Relaxed structures: Pnma LaRhO3(100) on Fd-3m Si(100)

2 cells of LaRhO3(100) on 6 of Si(100), with [001] along [001]; the film is strained by +3.4% and −1.5% in the plane and −0.7% along its normal. The learned potential PET-MAD placed the film on the substrate, for up to three pairs of terminations. DFT then relaxed up to 6 Å on each side of the interface, with the rest of the substrate held and the rest of the film rigid, and the same atoms of each slab alone.

The interface (12 H, 32 La, 96 O, 32 Rh and 102 Si atoms), relaxed in r2SCAN+rVV10:
274
Lattice="3.8403 3.8403 0 -11.5209 11.5209 0 0 0 60.48" pbc="T T F"
H -1.918 5.5 7.132
H 1.923 5.5 7.132
H -5.758 9.34 7.132
H -1.918 9.34 7.132
H -9.598 13.18 7.132
H -5.758 13.18 7.132
H -1.926 3.691 8.282
H 1.915 3.691 8.282
H -5.766 7.531 8.282
H -1.926 7.531 8.282
H -9.606 11.371 8.282
H -5.766 11.371 8.282
Si -1.92 2.223 8.506
Si 1.92 2.223 8.506
Si -5.761 6.063 8.506
Si -1.92 6.063 8.506
Si -9.601 9.904 8.506
Si -5.761 9.904 8.506
Si -0.001 1.895 9.797
Si -3.842 5.736 9.797
Si -0.001 5.736 9.797
Si -7.682 9.576 9.797
Si -3.842 9.576 9.797
Si -7.682 13.416 9.797
Si 0 3.818 11.153
Si -3.84 7.658 11.153
Si 0 7.658 11.153
Si -7.68 11.498 11.153
Si -3.84 11.498 11.153
Si -7.68 15.339 11.153
Si -1.92 3.842 12.509
Si 1.92 3.842 12.509
Si -5.761 7.683 12.509
Si -1.92 7.683 12.509
Si -9.601 11.523 12.509
Si -5.761 11.523 12.509
Si -1.92 1.92 13.864
Si 1.92 1.92 13.864
Si -5.76 5.76 13.864
Si -1.92 5.76 13.864
Si -9.601 9.601 13.864
Si -5.76 9.601 13.864
Si 0 1.92 15.222
Si -3.84 5.76 15.222
Si 0 5.76 15.222
Si -7.681 9.601 15.222
Si -3.84 9.601 15.222
Si -7.681 13.441 15.222
Si 0 0 16.579
Si -3.84 3.84 16.579
Si 0 3.84 16.579
Si -7.681 7.681 16.579
Si -3.84 7.681 16.579
Si -7.681 11.521 16.579
Si -1.92 3.84 17.937
Si 1.92 3.84 17.937
Si -5.76 7.681 17.937
Si -1.92 7.681 17.937
Si -9.601 11.521 17.937
Si -5.76 11.521 17.937
Si -1.92 1.92 19.295
Si 1.92 1.92 19.295
Si -5.76 5.76 19.295
Si -1.92 5.76 19.295
Si -9.601 9.601 19.295
Si -5.76 9.601 19.295
Si 0 1.92 20.653
Si -3.84 5.76 20.653
Si 0 5.76 20.653
Si -7.681 9.601 20.653
Si -3.84 9.601 20.653
Si -7.681 13.441 20.653
Si 0 0 22.01
Si -3.84 3.84 22.01
Si 0 3.84 22.01
Si -7.681 7.681 22.01
Si -3.84 7.681 22.01
Si -7.681 11.521 22.01
Si -1.92 3.84 23.368
Si 1.92 3.84 23.368
Si -5.76 7.681 23.368
Si -1.92 7.681 23.368
Si -9.601 11.521 23.368
Si -5.76 11.521 23.368
Si -1.92 1.92 24.726
Si 1.92 1.92 24.726
Si -5.76 5.76 24.726
Si -1.92 5.76 24.726
Si -9.601 9.601 24.726
Si -5.76 9.601 24.726
Si -0.028 1.955 26.02
Si -3.841 5.737 26.034
Si 0.001 5.775 26.136
Si -7.672 9.566 26.11
Si -3.834 9.644 26.107
Si -7.665 13.44 26.107
Si -3.831 7.652 27.338
Si -0.024 0.084 27.371
Si -0.107 3.793 27.45
Si -3.823 3.911 27.485
Si -7.653 11.484 27.468
Si -7.633 7.679 27.572
Si 1.868 3.733 28.671
Si -1.976 7.6 28.719
Si -9.637 11.559 28.744
Si -5.59 7.585 28.859
Si -5.76 11.472 28.943
Si -1.959 3.855 28.961
Si -6.584 13.488 29.878
Si 1.325 5.542 29.991
Si -8.971 13.441 30.064
Si -1.245 5.891 30.179
Si -1.923 9.423 30.168
Si -5.573 9.497 30.217
O -2.992 10.305 31.106
O -4.645 4.905 31.221
O -1.437 1.557 31.268
O -10.113 10.192 31.415
O 2.218 2.255 31.698
Rh 1.108 4.133 32.273
Rh -1.628 7.01 32.31
Rh -4.568 9.691 32.275
Rh -7.475 12.623 32.302
La -7.963 9.351 32.449
La -2.16 3.734 32.45
O -3.369 8.094 32.642
O -5.731 11.513 32.582
O 0.086 5.879 32.727
La 0.523 0.652 32.812
La -5.053 6.532 33.022
O -0.202 3.097 33.486
O -8.46 11.296 33.505
O -2.47 5.661 33.625
O -5.978 9.03 33.628
O 2.347 4.62 34.223
O -1.08 8.18 34.23
O -3.457 10.482 34.209
O -6.938 13.88 34.217
La -6.024 11.308 34.99
O 1.138 1.165 35.12
La -0.181 5.563 35.065
Rh -0.61 2.23 35.341
O -2.381 3.416 35.349
O -8.192 9.134 35.329
Rh -9.337 10.925 35.341
Rh -3.507 5.198 35.395
O -4.621 6.951 35.396
Rh -6.403 8.03 35.388
La 2.788 2.801 35.72
La -2.966 8.607 35.666
O 0.274 3.739 36.492
O -2.005 6.055 36.511
O -5.518 9.539 36.504
O -7.808 11.822 36.484
O -1.066 1.252 37.069
O -4.522 4.726 37.081
O -6.827 7.012 37.069
O -10.282 10.487 37.081
La -1.994 3.811 37.862
La -7.755 9.572 37.862
O 2.401 2.436 38.104
O -3.36 8.197 38.104
Rh 1.301 4.221 38.205
Rh -1.577 7.101 38.203
Rh -4.46 9.981 38.205
Rh -7.337 12.862 38.203
O 0.206 6.004 38.305
O -5.555 11.765 38.305
La 0.757 0.792 38.543
La -5.004 6.552 38.543
O -0.171 3.336 39.331
O -2.458 5.632 39.338
O -5.932 9.096 39.331
O -8.218 11.392 39.338
O 2.341 4.673 39.911
O -1.134 8.141 39.915
O -3.42 10.433 39.911
O -6.894 13.901 39.915
La -0.204 5.59 40.706
La -5.964 11.35 40.706
O 1.167 1.204 40.945
O -4.594 6.964 40.945
Rh -0.617 2.299 41.045
Rh -3.5 5.18 41.043
Rh -6.378 8.059 41.045
Rh -9.261 10.94 41.043
O -2.4 3.396 41.145
O -8.161 9.156 41.145
La 2.808 2.848 41.385
La -2.953 8.609 41.385
O 0.269 3.768 42.174
O -2.028 6.062 42.176
O -5.492 9.529 42.174
O -7.788 11.822 42.176
O -1.066 1.252 42.75
O -4.522 4.726 42.762
O -6.827 7.012 42.75
O -10.282 10.487 42.762
La -1.994 3.811 43.544
La -7.755 9.572 43.544
O 2.401 2.436 43.785
O -3.36 8.197 43.785
Rh 1.301 4.221 43.886
Rh -1.577 7.101 43.884
Rh -4.46 9.981 43.886
Rh -7.337 12.862 43.884
O 0.206 6.004 43.986
O -5.555 11.765 43.986
La 0.757 0.792 44.225
La -5.004 6.552 44.225
O -0.171 3.336 45.012
O -2.458 5.632 45.02
O -5.932 9.096 45.012
O -8.218 11.392 45.02
O 2.341 4.673 45.593
O -1.134 8.141 45.597
O -3.42 10.433 45.593
O -6.894 13.901 45.597
La -0.204 5.59 46.387
La -5.964 11.35 46.387
O 1.167 1.204 46.627
O -4.594 6.964 46.627
Rh -0.617 2.299 46.727
Rh -3.5 5.18 46.724
Rh -6.378 8.059 46.727
Rh -9.261 10.94 46.724
O -2.4 3.396 46.826
O -8.161 9.156 46.826
La 2.808 2.848 47.067
La -2.953 8.609 47.067
O 0.269 3.768 47.855
O -2.028 6.062 47.857
O -5.492 9.529 47.855
O -7.788 11.822 47.857
O -1.082 1.244 48.417
O -4.548 4.718 48.42
O -6.842 7.004 48.417
O -10.309 10.479 48.42
La -2.021 3.776 49.209
La -7.782 9.536 49.209
O 2.409 2.446 49.526
O -3.352 8.206 49.526
Rh 1.308 4.229 49.592
Rh -1.568 7.107 49.59
Rh -4.452 9.989 49.592
Rh -7.328 12.867 49.59
O 0.19 5.989 49.798
O -5.571 11.749 49.798
La 0.722 0.758 49.92
La -5.038 6.518 49.92
O -0.133 3.183 50.519
O -2.603 5.662 50.523
O -5.893 8.944 50.519
O -8.364 11.422 50.523
O 2.355 4.72 51.29
O -1.079 8.149 51.295
O -3.405 10.48 51.29
O -6.839 13.909 51.295
La -0.136 5.677 52.245
La -5.896 11.437 52.245
Rh -0.538 2.497 52.308
Rh -3.305 5.267 52.309
Rh -6.299 8.258 52.308
Rh -9.066 11.027 52.309
O 1.088 1.133 52.379
O -2.28 3.525 52.425
O -4.672 6.894 52.379
O -8.041 9.285 52.425
La 2.711 2.756 52.681
La -3.049 8.517 52.681
O 0.577 3.721 53.351
O -2.085 6.382 53.357
O -5.184 9.482 53.351
O -7.845 12.143 53.357

The strained slab of Pnma LaRhO3(100) alone (32 La, 96 O and 32 Rh atoms), relaxed in r2SCAN+rVV10:
160
Lattice="3.8403 3.8403 0 -11.5209 11.5209 0 0 0 35.84" pbc="T T F"
O -1.086 1.627 7.016
O -4.184 4.724 7.017
O -6.846 7.387 7.016
O -9.944 10.485 7.017
La -2.034 3.776 7.671
La -7.794 9.536 7.671
O 2.548 2.597 7.935
O -3.213 8.357 7.934
La 0.853 0.904 8.128
Rh 1.525 4.343 8.066
O 0.192 6.002 8.057
La -4.907 6.664 8.127
Rh -1.466 7.335 8.067
Rh -4.236 10.104 8.066
O -5.567 11.764 8.059
Rh -7.227 13.096 8.068
O -0.102 3.375 9.107
O -2.434 5.708 9.107
O -5.862 9.136 9.107
O -8.194 11.469 9.107
O 2.212 4.725 9.853
O -1.081 8.019 9.856
O -3.548 10.485 9.853
O -6.842 13.779 9.856
La -0.218 5.587 10.474
La -5.979 11.348 10.475
O 1.142 1.189 10.587
O -4.619 6.95 10.586
Rh -0.602 2.321 10.792
Rh -3.485 5.207 10.791
Rh -6.362 8.082 10.792
Rh -9.245 10.967 10.791
O -2.371 3.436 10.877
O -8.132 9.197 10.877
La 2.777 2.824 11.173
La -2.983 8.584 11.173
O 0.266 3.763 11.967
O -2.043 6.078 11.964
O -5.494 9.523 11.967
O -7.803 11.839 11.964
O -1.058 1.272 12.523
O -4.513 4.747 12.535
O -6.819 7.032 12.523
O -10.274 10.507 12.535
La -1.986 3.832 13.317
La -7.746 9.592 13.317
O 2.409 2.457 13.559
O -3.351 8.217 13.559
Rh 1.309 4.241 13.659
Rh -1.569 7.121 13.657
Rh -4.451 10.001 13.659
Rh -7.329 12.882 13.657
O 0.214 6.025 13.759
O -5.546 11.785 13.759
La 0.765 0.812 13.998
La -4.995 6.573 13.998
O -0.163 3.356 14.786
O -2.45 5.652 14.793
O -5.923 9.116 14.786
O -8.21 11.412 14.793
O 2.349 4.693 15.366
O -1.125 8.161 15.37
O -3.411 10.454 15.366
O -6.886 13.921 15.37
La -0.195 5.61 16.16
La -5.956 11.371 16.16
O 1.175 1.224 16.4
O -4.585 6.985 16.4
Rh -0.609 2.319 16.5
Rh -3.492 5.2 16.497
Rh -6.369 8.079 16.5
Rh -9.252 10.96 16.497
O -2.392 3.416 16.599
O -8.152 9.176 16.599
La 2.816 2.869 16.84
La -2.944 8.629 16.84
O 0.277 3.788 17.628
O -2.019 6.082 17.631
O -5.484 9.549 17.628
O -7.78 11.842 17.631
O -1.058 1.272 18.205
O -4.513 4.747 18.217
O -6.819 7.032 18.205
O -10.274 10.507 18.217
La -1.986 3.832 18.998
La -7.746 9.592 18.998
O 2.409 2.457 19.24
O -3.351 8.217 19.24
Rh 1.309 4.241 19.341
Rh -1.569 7.121 19.339
Rh -4.451 10.001 19.341
Rh -7.329 12.882 19.339
O 0.214 6.025 19.441
O -5.546 11.785 19.441
La 0.765 0.812 19.68
La -4.995 6.573 19.68
O -0.163 3.356 20.467
O -2.45 5.652 20.474
O -5.923 9.116 20.467
O -8.21 11.412 20.474
O 2.349 4.693 21.048
O -3.411 10.454 21.048
O -1.125 8.161 21.051
O -6.886 13.921 21.051
La -0.195 5.61 21.842
La -5.956 11.371 21.842
O 1.175 1.224 22.081
O -4.585 6.985 22.081
Rh -0.609 2.319 22.182
Rh -3.492 5.2 22.179
Rh -6.369 8.079 22.182
Rh -9.252 10.96 22.179
O -2.392 3.416 22.281
O -8.152 9.176 22.281
La 2.816 2.869 22.521
La -2.944 8.629 22.521
O 0.277 3.788 23.31
O -2.019 6.082 23.312
O -5.484 9.549 23.31
O -7.78 11.842 23.312
O -1.073 1.264 23.872
O -4.54 4.739 23.874
O -6.834 7.024 23.872
O -10.3 10.499 23.874
La -2.013 3.796 24.663
La -7.774 9.556 24.663
O 2.417 2.466 24.98
Rh 1.317 4.249 25.047
Rh -1.56 7.127 25.045
O -3.344 8.226 24.98
Rh -4.444 10.009 25.047
Rh -7.32 12.888 25.045
O 0.198 6.009 25.253
O -5.562 11.77 25.253
La 0.73 0.778 25.375
La -5.03 6.539 25.375
O -0.124 3.204 25.974
O -2.595 5.682 25.978
O -5.885 8.964 25.974
O -8.355 11.442 25.978
O 2.364 4.74 26.744
O -1.07 8.169 26.75
O -3.397 10.501 26.744
O -6.831 13.93 26.75
La -0.127 5.697 27.7
La -5.888 11.458 27.7
O 1.097 1.154 27.834
Rh -0.53 2.518 27.762
Rh -3.297 5.287 27.764
O -4.664 6.914 27.834
Rh -6.29 8.278 27.762
Rh -9.058 11.048 27.764
O -2.272 3.545 27.88
O -8.033 9.305 27.88
La 2.72 2.777 28.136
La -3.041 8.537 28.136
O 0.585 3.742 28.806
O -2.076 6.402 28.812
O -5.175 9.502 28.806
O -7.837 12.163 28.812

The interface (12 H, 32 La, 96 O, 32 Rh and 102 Si atoms), relaxed in r2SCAN+rVV10:
274
Lattice="3.8403 3.8403 0 -11.5209 11.5209 0 0 0 60.48" pbc="T T F"
H -1.918 5.5 7.039
H 1.923 5.5 7.039
H -5.758 9.34 7.039
H -1.918 9.34 7.039
H -9.598 13.18 7.039
H -5.758 13.18 7.039
H -1.926 3.691 8.189
H 1.915 3.691 8.189
H -5.766 7.531 8.189
H -1.926 7.531 8.189
H -9.606 11.371 8.189
H -5.766 11.371 8.189
Si -1.92 2.223 8.413
Si 1.92 2.223 8.413
Si -5.761 6.063 8.413
Si -1.92 6.063 8.413
Si -9.601 9.904 8.413
Si -5.761 9.904 8.413
Si -0.001 1.895 9.704
Si -3.842 5.736 9.704
Si -0.001 5.736 9.704
Si -7.682 9.576 9.704
Si -3.842 9.576 9.704
Si -7.682 13.416 9.704
Si 0 3.818 11.061
Si -3.84 7.658 11.061
Si 0 7.658 11.061
Si -7.68 11.498 11.061
Si -3.84 11.498 11.061
Si -7.68 15.339 11.061
Si -1.92 3.842 12.417
Si 1.92 3.842 12.417
Si -5.761 7.683 12.417
Si -1.92 7.683 12.417
Si -9.601 11.523 12.417
Si -5.761 11.523 12.417
Si -1.92 1.92 13.771
Si 1.92 1.92 13.771
Si -5.76 5.76 13.771
Si -1.92 5.76 13.771
Si -9.601 9.601 13.771
Si -5.76 9.601 13.771
Si 0 1.92 15.129
Si -3.84 5.76 15.129
Si 0 5.76 15.129
Si -7.681 9.601 15.129
Si -3.84 9.601 15.129
Si -7.681 13.441 15.129
Si 0 0 16.487
Si -3.84 3.84 16.487
Si 0 3.84 16.487
Si -7.681 7.681 16.487
Si -3.84 7.681 16.487
Si -7.681 11.521 16.487
Si -1.92 3.84 17.845
Si 1.92 3.84 17.845
Si -5.76 7.681 17.845
Si -1.92 7.681 17.845
Si -9.601 11.521 17.845
Si -5.76 11.521 17.845
Si -1.92 1.92 19.202
Si 1.92 1.92 19.202
Si -5.76 5.76 19.202
Si -1.92 5.76 19.202
Si -9.601 9.601 19.202
Si -5.76 9.601 19.202
Si 0 1.92 20.56
Si -3.84 5.76 20.56
Si 0 5.76 20.56
Si -7.681 9.601 20.56
Si -3.84 9.601 20.56
Si -7.681 13.441 20.56
Si 0 0 21.918
Si -3.84 3.84 21.918
Si 0 3.84 21.918
Si -7.681 7.681 21.918
Si -3.84 7.681 21.918
Si -7.681 11.521 21.918
Si -1.92 3.84 23.276
Si 1.92 3.84 23.276
Si -5.76 7.681 23.276
Si -1.92 7.681 23.276
Si -9.601 11.521 23.276
Si -5.76 11.521 23.276
Si -1.92 1.92 24.633
Si 1.92 1.92 24.633
Si -5.76 5.76 24.633
Si -1.92 5.76 24.633
Si -9.601 9.601 24.633
Si -5.76 9.601 24.633
Si 0.022 5.796 25.943
Si -7.702 13.436 25.943
Si -0.004 1.893 26.032
Si -3.862 5.796 26.017
Si -7.668 9.59 26.032
Si -3.83 9.581 25.993
Si -3.797 3.847 27.321
Si 0.038 3.907 27.286
Si -7.737 11.574 27.338
Si -7.562 7.628 27.378
Si -3.937 7.715 27.429
Si -7.719 15.261 27.38
Si -5.722 11.574 28.54
Si -1.841 4.005 28.647
Si -1.927 7.713 28.593
Si 1.866 3.818 28.762
Si -9.658 11.458 28.771
Si -5.773 7.743 29.016
Si -1.527 2.041 29.808
Si -8.703 9.475 29.842
Si 1.112 1.862 29.917
Si -2.239 5.93 30.059
Si -6.338 9.979 30.125
Si -5.534 5.537 30.173
O -3.84 5.588 30.475
O -2.37 2.422 31.185
O -8.775 8.798 31.369
O -9.936 13.02 31.46
O -1.637 6.28 31.57
Rh -2.776 8.363 31.932
Rh 0.116 5.141 32.249
Rh -5.809 11.023 32.316
La -6.183 7.691 32.489
O -4.014 9.907 32.52
Rh -8.558 13.928 32.653
La -0.477 2.026 32.785
O 1.794 4.114 32.839
O -7.417 12.222 32.834
La -3.464 4.691 32.885
La -9.043 10.611 32.959
O -1.142 4.099 33.519
O -4.167 7.177 33.517
O -6.536 9.634 33.641
O 1.601 1.81 33.99
O -1.721 8.73 34.213
O -5.091 12.168 34.208
O -7.299 14.578 34.153
O 0.573 6.441 34.253
La -4.232 9.543 34.96
La 1.451 4.007 35.218
O -2.939 5.264 35.238
O -6.466 7.433 35.317
O -0.648 1.766 35.405
Rh -1.883 3.53 35.397
Rh -4.685 6.304 35.36
Rh -7.551 9.216 35.408
O -8.647 10.996 35.354
Rh -10.381 12.127 35.468
La -1.299 6.912 35.738
La -6.947 12.626 35.651
O -0.387 4.404 36.549
O -3.781 7.816 36.514
O -6.04 10.116 36.51
O 1.939 2.091 36.591
O -2.815 3.022 37.119
O -5.121 5.308 37.107
O -8.576 8.783 37.119
O -10.881 11.069 37.107
La -0.288 2.107 37.901
La -6.048 7.868 37.901
O -1.653 6.493 38.143
O -7.414 12.253 38.143
Rh 0.129 5.397 38.241
Rh -2.753 8.277 38.244
Rh -5.631 11.158 38.241
Rh -8.514 14.038 38.244
O 1.912 4.3 38.343
O -3.848 10.061 38.343
La -3.297 4.849 38.582
La -9.058 10.609 38.582
O 1.535 1.632 39.37
O -0.751 3.928 39.377
O -4.225 7.392 39.37
O -6.512 9.688 39.377
O 0.573 6.437 39.954
O -1.713 8.73 39.95
O -5.188 12.197 39.954
O -7.473 14.49 39.95
La 1.503 3.886 40.744
La -4.258 9.646 40.744
O -2.887 5.26 40.984
O -8.648 11.021 40.984
Rh -1.794 3.476 41.081
Rh -4.671 6.355 41.084
Rh -7.554 9.236 41.081
Rh -10.432 12.116 41.084
O -0.694 1.692 41.183
O -6.454 7.452 41.183
La -1.246 6.905 41.424
La -7.007 12.665 41.424
O 1.975 2.064 42.212
O -0.321 4.358 42.215
O -3.785 7.825 42.212
O -6.082 10.118 42.215
O -2.815 3.022 42.801
O -5.121 5.308 42.789
O -8.576 8.783 42.801
O -10.881 11.069 42.789
La -0.288 2.107 43.582
La -6.048 7.868 43.582
O -1.653 6.493 43.824
O -7.414 12.253 43.824
Rh 0.129 5.397 43.923
Rh -2.753 8.277 43.925
Rh -5.631 11.158 43.923
Rh -8.514 14.038 43.925
O 1.912 4.3 44.025
O -3.848 10.061 44.025
La -3.297 4.849 44.263
La -9.058 10.609 44.263
O 1.535 1.632 45.051
O -0.751 3.928 45.058
O -4.225 7.392 45.051
O -6.512 9.688 45.058
O 0.573 6.437 45.635
O -1.713 8.73 45.632
O -5.188 12.197 45.635
O -7.473 14.49 45.632
La 1.503 3.886 46.426
La -4.258 9.646 46.426
O -2.887 5.26 46.665
O -8.648 11.021 46.665
Rh -1.794 3.476 46.763
Rh -4.671 6.355 46.766
Rh -7.554 9.236 46.763
Rh -10.432 12.116 46.766
O -0.694 1.692 46.865
O -6.454 7.452 46.865
La -1.246 6.905 47.105
La -7.007 12.665 47.105
O 1.975 2.064 47.894
O -0.321 4.358 47.896
O -3.785 7.825 47.894
O -6.082 10.118 47.896
O -5.13 5.307 48.441
O -10.891 11.068 48.441
O -2.822 2.987 48.46
O -8.583 8.748 48.46
La -0.226 2.088 49.288
La -5.986 7.848 49.288
O -1.656 6.526 49.52
O -7.417 12.287 49.52
Rh 0.14 5.404 49.638
Rh -2.773 8.33 49.606
Rh -5.62 11.165 49.638
Rh -8.534 14.09 49.606
O 1.932 4.358 49.858
La -3.235 4.811 49.881
O -3.829 10.119 49.858
La -8.996 10.571 49.881
O -0.883 3.951 50.608
O -6.644 9.711 50.608
O 1.556 1.917 50.948
O -4.205 7.677 50.948
O -1.484 8.72 51.039
O -7.244 14.48 51.039
O 0.587 6.42 51.368
O -5.173 12.18 51.368
O -3.083 5.234 52.349
Rh -5.077 6.33 52.305
O -8.844 10.995 52.349
Rh -10.838 12.09 52.305
Rh -1.729 3.621 52.362
La 1.43 4.011 52.372
Rh -7.489 9.382 52.362
La -4.33 9.771 52.372
O -0.614 1.957 52.721
La -1.45 6.886 52.67
O -6.375 7.718 52.721
La -7.211 12.647 52.67
O -0.53 4.747 53.432
O -2.367 8.918 53.442
O -6.29 10.508 53.432
O -8.127 14.678 53.442

The strained slab of Pnma LaRhO3(100) alone (32 La, 96 O and 32 Rh atoms), relaxed in r2SCAN+rVV10:
160
Lattice="3.8403 3.8403 0 -11.5209 11.5209 0 0 0 35.84" pbc="T T F"
O -2.461 2.98 7.016
O -5.137 5.657 7.03
O -8.243 8.722 6.989
O -9.825 12.606 6.965
La -0.321 2.033 7.737
La -6.094 7.8 7.677
O -7.172 12.43 7.654
O -1.488 6.64 7.957
O 1.911 4.202 8.094
La -3.179 4.922 8.113
Rh 0.274 5.575 8.071
Rh -2.528 8.377 8.079
O -3.866 10.045 8.104
La -8.983 10.654 8.063
Rh -5.543 11.352 8.063
Rh -8.55 13.714 8.109
O -0.733 4.001 9.114
O -4.161 7.427 9.115
O -6.534 9.771 9.08
O 1.529 1.892 9.382
O -7.231 14.533 9.512
O 0.598 6.368 9.83
O -1.883 8.803 9.87
O -5.129 12.055 9.852
La 1.479 3.998 10.543
La -4.283 9.653 10.496
O -2.921 5.246 10.581
O -8.607 11.078 10.567
Rh -1.79 3.511 10.8
Rh -4.665 6.383 10.795
Rh -7.547 9.292 10.789
Rh -10.377 12.137 10.824
O -0.648 1.74 10.922
O -6.429 7.51 10.891
La -1.303 6.9 11.171
La -7.012 12.75 11.152
O 1.986 2.096 11.973
O -0.368 4.41 11.969
O -3.788 7.821 11.973
O -6.107 10.146 11.975
O -2.815 3.059 12.543
O -5.12 5.344 12.531
O -8.575 8.819 12.543
O -10.88 11.105 12.531
La -0.287 2.143 13.325
La -6.048 7.904 13.325
O -1.653 6.529 13.566
O -7.413 12.289 13.566
Rh 0.13 5.433 13.665
Rh -2.753 8.313 13.667
Rh -5.631 11.194 13.665
Rh -8.513 14.074 13.667
O 1.913 4.336 13.767
O -3.848 10.097 13.767
La -3.297 4.885 14.006
La -9.057 10.645 14.006
O 1.536 1.668 14.793
O -0.751 3.964 14.8
O -4.225 7.428 14.793
O -6.511 9.724 14.8
O 0.573 6.473 15.378
O -1.713 8.766 15.374
O -5.187 12.233 15.378
O -7.473 14.526 15.374
La 1.503 3.922 16.168
La -4.257 9.683 16.168
O -2.887 5.296 16.408
O -8.647 11.057 16.408
Rh -1.794 3.512 16.505
Rh -4.671 6.391 16.508
Rh -7.554 9.272 16.505
Rh -10.431 12.152 16.508
O -0.693 1.728 16.607
O -6.454 7.488 16.607
La -1.246 6.941 16.848
La -7.006 12.701 16.848
O 1.975 2.1 17.636
O -0.321 4.394 17.638
O -3.785 7.861 17.636
O -6.081 10.154 17.638
O -2.815 3.059 18.225
O -5.12 5.344 18.212
O -8.575 8.819 18.225
O -10.88 11.105 18.212
La -0.287 2.143 19.006
La -6.048 7.904 19.006
O -1.653 6.529 19.248
O -7.413 12.289 19.248
Rh 0.13 5.433 19.347
Rh -2.753 8.313 19.349
Rh -5.631 11.194 19.347
Rh -8.513 14.074 19.349
O 1.913 4.336 19.448
O -3.848 10.097 19.448
La -3.297 4.885 19.687
La -9.057 10.645 19.687
O 1.536 1.668 20.475
O -0.751 3.964 20.482
O -4.225 7.428 20.475
O -6.511 9.724 20.482
O 0.573 6.473 21.059
O -1.713 8.766 21.055
O -5.187 12.233 21.059
O -7.473 14.526 21.055
La 1.503 3.922 21.85
La -4.257 9.683 21.85
O -2.887 5.296 22.089
O -8.647 11.057 22.089
Rh -1.794 3.512 22.186
Rh -4.671 6.391 22.189
Rh -7.554 9.272 22.186
Rh -10.431 12.152 22.189
O -0.693 1.728 22.289
O -6.454 7.488 22.289
La -1.246 6.941 22.529
La -7.006 12.701 22.529
O 1.975 2.1 23.317
O -0.321 4.394 23.32
O -3.785 7.861 23.317
O -6.081 10.154 23.32
O -2.822 3.023 23.884
O -5.13 5.343 23.865
O -8.582 8.784 23.884
O -10.89 11.104 23.865
La -0.225 2.124 24.712
La -5.986 7.884 24.712
O -1.656 6.562 24.944
O -7.417 12.323 24.944
Rh -2.773 8.366 25.03
Rh -8.533 14.126 25.03
Rh 0.141 5.44 25.062
Rh -5.62 11.201 25.062
O 1.932 4.394 25.282
La -3.235 4.847 25.305
O -3.828 10.155 25.282
La -8.995 10.607 25.305
O -0.883 3.987 26.031
O -6.643 9.748 26.031
O 1.556 1.953 26.372
O -4.204 7.713 26.372
O -1.483 8.756 26.463
O -7.244 14.516 26.463
O 0.588 6.456 26.792
O -5.173 12.216 26.792
Rh -5.077 6.366 27.729
Rh -10.838 12.126 27.729
Rh -1.728 3.657 27.785
La 1.431 4.047 27.795
O -3.083 5.271 27.773
Rh -7.489 9.418 27.785
La -4.33 9.807 27.795
O -8.843 11.031 27.773
O -0.614 1.993 28.144
La -1.45 6.922 28.094
O -6.375 7.754 28.144
La -7.21 12.683 28.094
O -0.529 4.784 28.856
O -2.367 8.954 28.865
O -6.29 10.544 28.856
O -8.127 14.714 28.865
